Relaxed structures: Fm-3m NaCl(110) on Immm CsS(011)

4 cells of NaCl(110) on 3 of CsS(011), with [1-11] along [31-1]; the film is strained by +3.8% and −1.9% in the plane and +0.2% along its normal. The learned potential PET-MAD placed the film on the substrate, for up to three pairs of terminations. DFT then relaxed up to 6 Å on each side of the interface, with the rest of the substrate held and the rest of the film rigid, and the same atoms of each slab alone.

The interface (40 Cl, 24 Cs, 40 Na and 24 S atoms), relaxed in r2SCAN+rVV10:
128
Lattice="-7.6976 -5.7597 0 7.6976 -5.7597 0 0 0 53.76" pbc="T T F"
Cs -0.004 -8.969 7.025
Cs -2.57 -3.21 7.025
Cs 2.562 -3.21 7.025
S -5.139 -5.458 7.527
S -0.007 -5.458 7.527
S 5.125 -5.458 7.527
S -5.139 -4.126 9.174
S -0.007 -4.126 9.174
S 5.125 -4.126 9.174
Cs -2.573 -6.41 9.676
Cs 2.559 -6.41 9.676
Cs -0.007 -0.65 9.676
Cs -5.132 -4.29 12.671
Cs 0 -4.29 12.671
Cs 5.132 -4.29 12.671
S -2.566 -6.574 13.191
S 2.566 -6.574 13.191
S 0 -0.815 13.191
S 0 -10.994 14.815
S -2.566 -5.234 14.815
S 2.566 -5.234 14.815
Cs -5.132 -7.518 15.335
Cs 0 -7.518 15.335
Cs 5.132 -7.518 15.335
Cs 0 -11.144 18.326
Cs -2.566 -5.384 18.326
Cs 2.566 -5.384 18.326
S -5.132 -7.668 18.846
S 0 -7.668 18.846
S 5.132 -7.668 18.846
S -5.132 -6.328 20.47
S 0 -6.328 20.47
S 5.132 -6.328 20.47
Cs -2.566 -8.613 20.989
Cs 2.566 -8.613 20.989
Cs 0 -2.853 20.989
Cs -5.158 -6.555 24.027
Cs 5.14 -6.601 24.049
Cs 0.027 -6.544 24.016
S -2.554 -8.787 24.343
S 2.488 -8.805 24.424
S 0.076 -3.049 24.454
S -2.558 -7.596 26.083
Cs -2.582 -4.243 26.121
S 2.559 -7.676 26.211
S 0.005 -1.93 26.249
Cs -0.125 -10.007 26.377
Cs 2.723 -4.25 26.366
Cl 5.197 -5.065 28.876
Na 1.499 -7.902 28.993
Na -2.498 -7.831 28.975
Na 1.215 -2.14 28.995
Cl -6.267 -5.099 29.089
Cl 1.289 -5.102 29.121
Na -2.47 -2.089 29.07
Cl -2.483 -5.014 29.202
Na -0.576 -10.807 30.915
Cl -4.434 -7.972 30.879
Cl -0.549 -7.978 30.874
Na 3.297 -5.05 30.924
Cl 3.309 -7.916 30.973
Na -4.422 -5.068 31.02
Na -0.559 -5.07 31.032
Cl -0.581 -2.149 30.984
Na -2.489 -7.959 32.916
Na 1.351 -7.945 32.937
Cl 5.21 -5.054 32.924
Na 1.371 -2.184 32.942
Cl -6.35 -5.063 32.959
Cl -2.49 -5.087 32.984
Cl 1.373 -5.066 32.965
Na -2.49 -2.182 32.971
Na -0.564 -10.829 34.921
Cl -4.413 -7.949 34.921
Cl -0.564 -7.949 34.921
Cl 3.285 -7.949 34.921
Na -4.413 -5.069 34.921
Na -0.564 -5.069 34.921
Na 3.285 -5.069 34.921
Cl -0.564 -2.189 34.921
Na -2.488 -7.949 36.889
Na 1.36 -7.949 36.889
Cl -6.337 -5.069 36.889
Cl -2.488 -5.069 36.889
Cl 1.36 -5.069 36.889
Cl 5.209 -5.069 36.889
Na -2.489 -2.189 36.889
Na 1.36 -2.189 36.889
Na -0.564 -10.829 38.856
Cl -4.413 -7.949 38.856
Cl -0.564 -7.949 38.856
Cl 3.285 -7.949 38.856
Na -4.413 -5.069 38.856
Na -0.564 -5.069 38.856
Na 3.285 -5.069 38.856
Cl -0.564 -2.189 38.856
Na -2.488 -7.949 40.824
Na 1.36 -7.949 40.824
Cl -6.337 -5.069 40.824
Cl -2.488 -5.069 40.824
Cl 1.36 -5.069 40.824
Cl 5.209 -5.069 40.824
Na -2.489 -2.189 40.824
Na 1.36 -2.189 40.824
Na -0.567 -10.828 42.762
Cl -4.412 -7.95 42.808
Cl -0.564 -7.95 42.808
Cl 3.285 -7.95 42.808
Na -4.416 -5.069 42.762
Na -0.567 -5.069 42.762
Na 3.282 -5.069 42.762
Cl -0.564 -2.19 42.808
Cl -6.339 -5.071 44.745
Cl -2.49 -5.071 44.745
Cl 1.359 -5.071 44.745
Cl 5.208 -5.071 44.745
Na -2.483 -7.946 44.829
Na 1.366 -7.946 44.829
Na -2.483 -2.186 44.829
Na 1.366 -2.186 44.829
Na -0.568 -10.825 46.565
Na -4.417 -5.065 46.565
Na -0.568 -5.065 46.565
Na 3.281 -5.065 46.565
Cl -4.408 -7.952 46.747
Cl -0.56 -7.952 46.747
Cl 3.289 -7.952 46.747
Cl -0.56 -2.192 46.747

The strained slab of Fm-3m NaCl(110) alone (40 Cl and 40 Na atoms), relaxed in r2SCAN+rVV10:
80
Lattice="-7.6976 -5.7597 0 7.6976 -5.7597 0 0 0 32" pbc="T T F"
Cl -6.335 -5.08 7.126
Cl -2.486 -5.08 7.126
Cl 1.363 -5.08 7.126
Cl 5.212 -5.08 7.126
Na -2.491 -7.956 7.306
Na 1.358 -7.956 7.306
Na -2.491 -2.196 7.306
Na 1.358 -2.196 7.306
Na -0.562 -10.837 9.043
Na -4.41 -5.078 9.043
Na -0.562 -5.078 9.043
Na 3.287 -5.078 9.043
Cl -4.414 -7.958 9.128
Cl -0.565 -7.958 9.128
Cl 3.284 -7.958 9.128
Cl -0.565 -2.199 9.128
Na -2.488 -7.957 11.108
Na 1.361 -7.957 11.108
Cl -6.336 -5.077 11.066
Cl -2.487 -5.077 11.066
Cl 1.362 -5.077 11.066
Cl 5.211 -5.077 11.066
Na -2.488 -2.197 11.108
Na 1.361 -2.197 11.108
Na -0.563 -10.836 13.048
Cl -4.412 -7.956 13.048
Cl -0.563 -7.956 13.048
Cl 3.286 -7.956 13.048
Na -4.412 -5.076 13.048
Na -0.563 -5.076 13.048
Na 3.286 -5.076 13.048
Cl -0.563 -2.196 13.048
Na -2.487 -7.956 15.016
Na 1.362 -7.956 15.016
Cl -6.336 -5.076 15.016
Cl -2.487 -5.076 15.016
Cl 1.362 -5.076 15.016
Cl 5.21 -5.076 15.016
Na -2.487 -2.196 15.016
Na 1.362 -2.196 15.016
Na -0.563 -10.836 16.983
Cl -4.412 -7.956 16.983
Cl -0.563 -7.956 16.983
Cl 3.286 -7.956 16.983
Na -4.412 -5.076 16.983
Na -0.563 -5.076 16.983
Na 3.286 -5.076 16.983
Cl -0.563 -2.196 16.983
Na -2.487 -7.956 18.951
Na 1.362 -7.956 18.951
Cl -6.336 -5.076 18.951
Cl -2.487 -5.076 18.951
Cl 1.362 -5.076 18.951
Cl 5.21 -5.076 18.951
Na -2.487 -2.196 18.951
Na 1.362 -2.196 18.951
Na -0.565 -10.835 20.889
Cl -4.411 -7.957 20.935
Cl -0.562 -7.957 20.935
Cl 3.286 -7.957 20.935
Na -4.414 -5.076 20.889
Na -0.565 -5.076 20.889
Na 3.283 -5.076 20.889
Cl -0.562 -2.197 20.935
Cl -6.337 -5.078 22.872
Cl -2.489 -5.078 22.872
Cl 1.36 -5.078 22.872
Cl 5.209 -5.078 22.872
Na -2.482 -7.953 22.956
Na 1.367 -7.953 22.956
Na -2.482 -2.193 22.956
Na 1.367 -2.193 22.956
Na -0.567 -10.832 24.692
Na -4.416 -5.072 24.692
Na -0.567 -5.072 24.692
Na 3.282 -5.072 24.692
Cl -4.407 -7.959 24.874
Cl -0.558 -7.959 24.874
Cl 3.29 -7.959 24.874
Cl -0.558 -2.199 24.874
